Relaxed structures: Ag(001) on Zr-ended CaZrO3(010) (orthorhombic perovskite structure)

The metal film is strained to fit the substrate, and the learned potential PET-MAD placed it. DFT then relaxed the substrate's upper half and the film's two nearest planes, with the rest of the film rigid.

The substrate's slab alone (32 Ca, 96 O and 32 Zr atoms), relaxed in r2SCAN+rVV10:
160
Lattice="0 11.5106 0 -11.1295 -5.7553 0 0 0 33.8334" pbc="T T F"
O -7.806 -3.173 5.5
O -6.106 -0.296 5.5
O -7.806 2.582 5.5
O -2.242 2.582 5.5
O -6.106 5.46 5.5
O -0.542 5.46 5.5
O -2.242 8.337 5.5
O -0.542 11.215 5.5
Ca -5.7 -2.521 5.663
Ca -8.213 0.357 5.663
Ca -2.648 0.357 5.663
Ca -5.7 3.235 5.663
Ca -0.135 3.235 5.663
Ca -8.213 6.112 5.663
Ca -2.648 6.112 5.663
Ca -0.135 8.99 5.663
O -10.09 -3.982 7.01
O -9.388 -1.105 7.01
O -3.823 -1.105 7.01
O -10.09 1.773 7.01
O -4.525 1.773 7.01
O -9.388 4.65 7.01
O -3.823 4.651 7.01
O -4.525 7.528 7.01
Zr -11.111 -5.738 7.43
Zr -8.366 -2.861 7.43
Zr -11.111 0.017 7.43
Zr -5.546 0.017 7.43
Zr -8.366 2.894 7.43
Zr -2.801 2.894 7.43
Zr -5.546 5.772 7.43
Zr -2.801 8.65 7.43
O -6.604 -1.801 7.863
O -7.308 1.076 7.862
O -1.744 1.076 7.862
O -6.604 3.954 7.863
O -1.04 3.954 7.863
O -7.308 6.832 7.862
O -1.744 6.832 7.862
O -1.04 9.709 7.863
O -8.947 -2.634 9.471
Ca -8.279 -0.304 9.476
Ca -2.714 -0.304 9.476
O -10.53 0.243 9.471
O -4.966 0.243 9.471
Ca -5.633 2.574 9.476
Ca -0.068 2.574 9.476
O -8.947 3.121 9.471
O -3.382 3.121 9.471
Ca -8.279 5.451 9.476
Ca -2.714 5.451 9.476
O -10.53 5.999 9.471
O -4.966 5.999 9.471
Ca -5.633 8.329 9.476
Ca -0.068 8.329 9.476
O -3.382 8.876 9.471
O -6.661 -1.727 11
O -7.251 1.15 11
O -1.686 1.15 11
O -6.661 4.028 11
O -1.097 4.028 11
O -7.251 6.906 11
O -1.686 6.906 11
O -1.097 9.783 11
Zr -8.351 -2.88 11.458
Zr -11.126 -0.002 11.458
Zr -5.561 -0.002 11.458
Zr -8.351 2.876 11.458
Zr -2.786 2.876 11.458
Zr -11.126 5.753 11.458
Zr -5.561 5.753 11.458
Zr -2.786 8.631 11.458
O -10.034 -4.026 11.929
O -9.443 -1.149 11.929
O -3.878 -1.149 11.929
O -10.034 1.729 11.929
O -4.469 1.729 11.929
O -9.443 4.607 11.929
O -3.878 4.607 11.929
O -4.469 7.484 11.929
O -7.742 -3.12 13.466
Ca -11.053 -2.578 13.466
Ca -5.488 -2.578 13.466
O -6.17 -0.242 13.466
O -0.605 -0.242 13.466
Ca -8.423 0.3 13.466
Ca -2.859 0.3 13.466
O -7.742 2.635 13.466
O -2.177 2.635 13.466
Ca -11.053 3.178 13.466
Ca -5.488 3.178 13.466
O -6.17 5.513 13.466
O -0.605 5.513 13.466
Ca -8.423 6.055 13.466
Ca -2.859 6.055 13.466
O -2.177 8.391 13.466
O -10.001 -4.059 14.967
O -9.476 -1.182 14.966
O -3.911 -1.182 14.966
O -10.001 1.696 14.967
O -4.437 1.696 14.967
O -9.476 4.574 14.966
O -3.911 4.574 14.966
O -4.437 7.452 14.967
Zr -8.345 -2.863 15.444
Zr -5.567 0.015 15.444
Zr -0.002 0.015 15.444
Zr -8.345 2.892 15.444
Zr -2.78 2.892 15.444
Zr -5.567 5.77 15.444
Zr -0.002 5.77 15.444
Zr -2.78 8.648 15.444
O -6.682 -1.706 15.948
O -7.23 1.172 15.947
O -1.665 1.172 15.947
O -6.682 4.049 15.948
O -1.117 4.049 15.948
O -7.23 6.927 15.947
O -1.665 6.927 15.947
O -1.117 9.805 15.948
O -8.982 -2.656 17.46
O -10.495 0.221 17.46
O -4.93 0.221 17.46
O -8.982 3.099 17.46
O -3.417 3.099 17.46
O -10.495 5.977 17.46
O -4.93 5.977 17.46
O -3.417 8.854 17.46
Ca -8.19 -0.254 17.583
Ca -2.625 -0.254 17.583
Ca -5.721 2.624 17.583
Ca -0.157 2.624 17.583
Ca -8.19 5.502 17.583
Ca -2.625 5.502 17.583
Ca -5.721 8.379 17.583
Ca -0.157 8.379 17.583
O -6.766 -1.574 19.013
O -7.146 1.303 19.013
O -1.581 1.303 19.013
O -6.766 4.181 19.013
O -1.201 4.181 19.013
O -7.146 7.059 19.013
O -1.581 7.059 19.013
O -1.201 9.936 19.013
Zr -8.476 -2.89 19.369
Zr -11.001 -0.012 19.369
Zr -5.436 -0.012 19.369
Zr -8.476 2.866 19.369
Zr -2.911 2.866 19.369
Zr -11.001 5.743 19.369
Zr -5.436 5.743 19.369
Zr -2.911 8.621 19.369
O -10.056 -3.999 19.832
O -9.42 -1.121 19.832
O -3.855 -1.121 19.832
O -10.056 1.756 19.832
O -4.492 1.756 19.832
O -9.42 4.634 19.832
O -3.855 4.634 19.832
O -4.492 7.511 19.832

The strained film alone (60 Ag atoms), relaxed in r2SCAN+rVV10:
60
Lattice="0 11.5106 0 -11.1295 -5.7553 0 0 0 33.8334" pbc="T T F"
Ag -9.748 -4.701 22.159
Ag -10.49 -2.015 22.159
Ag -7.522 -1.248 22.159
Ag -4.555 -0.48 22.159
Ag -1.587 0.287 22.159
Ag -8.264 1.438 22.159
Ag -5.296 2.205 22.159
Ag -2.329 2.973 22.159
Ag -9.006 4.124 22.159
Ag -6.038 4.891 22.159
Ag -3.071 5.659 22.159
Ag -0.103 6.426 22.159
Ag -6.78 7.577 22.159
Ag -3.813 8.344 22.159
Ag -0.845 9.112 22.159
Ag -8.635 -2.974 24.118
Ag -5.667 -2.207 24.118
Ag -9.377 -0.288 24.118
Ag -6.409 0.479 24.118
Ag -3.441 1.247 24.118
Ag -0.473 2.014 24.118
Ag -10.119 2.398 24.118
Ag -7.151 3.165 24.118
Ag -4.183 3.932 24.118
Ag -1.215 4.7 24.118
Ag -10.861 5.083 24.118
Ag -7.893 5.851 24.118
Ag -4.925 6.618 24.118
Ag -1.957 7.386 24.118
Ag -2.699 10.072 24.118
Ag -9.746 -4.698 26.112
Ag -10.488 -2.013 26.112
Ag -7.52 -1.245 26.112
Ag -4.552 -0.478 26.112
Ag -1.584 0.29 26.112
Ag -8.262 1.441 26.112
Ag -5.294 2.208 26.112
Ag -2.326 2.975 26.112
Ag -9.004 4.126 26.112
Ag -6.036 4.894 26.112
Ag -3.068 5.661 26.112
Ag -0.1 6.429 26.112
Ag -6.778 7.58 26.112
Ag -3.81 8.347 26.112
Ag -0.842 9.114 26.112
Ag -8.633 -2.972 28.149
Ag -5.665 -2.204 28.149
Ag -9.375 -0.286 28.149
Ag -6.407 0.482 28.149
Ag -3.439 1.249 28.149
Ag -0.471 2.016 28.149
Ag -10.117 2.4 28.149
Ag -7.149 3.167 28.149
Ag -4.181 3.935 28.149
Ag -1.213 4.702 28.149
Ag -10.859 5.086 28.149
Ag -7.891 5.853 28.149
Ag -4.923 6.62 28.149
Ag -1.955 7.388 28.149
Ag -2.697 10.074 28.149
